Relaxed surfaces of S8Y7Ge2Li3 (R3m)

Miller indices refer to the conventional cell with roughly a = 4.0 Å, c = 97.0 Å. A slab's termination, or an adsorbate's site, needn't be the most stable one. Unless it was free, the lattice is the bulk crystal's, which may come from another functional.

A (0001) slab (4 Ge, 6 Li, 16 S and 14 Y atoms), relaxed in r2SCAN with the first 30 atoms held:
40
Lattice="3.9808 0 0 0 6.895 0 0 0 48.5675" pbc="T T F"
Ge 0 0 12.157
Ge 1.99 3.447 12.157
Y 1.99 1.149 13.801
Y 0 4.597 13.801
S 0 2.298 15.549
S 1.99 5.746 15.549
Y 0 0 17.119
Y 1.99 3.447 17.119
S 1.99 1.149 18.703
S 0 4.597 18.703
Y 0 2.298 20.452
Y 1.99 5.746 20.452
Ge 0 0 22.14
Ge 1.99 3.447 22.14
Y 1.99 1.149 24.043
Y 0 4.597 24.043
S 0 2.298 25.412
S 1.99 5.746 25.412
Li 0 2.298 27.79
Li 1.99 5.746 27.79
S 0 0 28.961
S 1.99 3.447 28.961
Y 1.99 1.149 30.587
Y 0 4.597 30.587
S 0 2.298 31.977
S 1.99 5.746 31.977
Li 0 2.298 34.354
Li 1.99 5.746 34.354
S 0 0 35.525
S 1.99 3.447 35.525
Li 0 6.843 7.935
S 1.99 1.084 8.802
S 0 4.653 8.879
Y 0 2.339 10.294
Y 1.99 5.716 10.362
Y 1.99 1.18 37.071
Y 0 4.563 37.152
S 0 2.25 38.574
S 1.99 5.814 38.655
Li 0 0.054 39.513

A (0001) slab (2 Ge, 3 Li, 8 S and 7 Y atoms), relaxed in r2SCAN with the first 13 atoms held:
20
Lattice="3.9808 0 0 -1.9904 3.4475 0 0 0 46.1896" pbc="T T F"
Li 0 0 14.213
S 1.99 1.149 15.385
Y 0 2.298 17.01
S 0 0 18.4
Li 0 0 20.777
S 1.99 1.149 21.946
Y 0 2.298 23.524
Ge 0 0 25.284
Y 1.99 1.149 26.928
S 0 2.298 28.676
Y 0 0 30.246
S 1.99 1.149 31.83
Y 0 2.298 33.579
Li 0 0 7.986
S 1.99 1.149 8.683
Y 0 2.298 10.446
S 0 0 11.807
Ge 0 0 35.32
Y 1.99 1.149 37.36
S 0 2.298 38.608
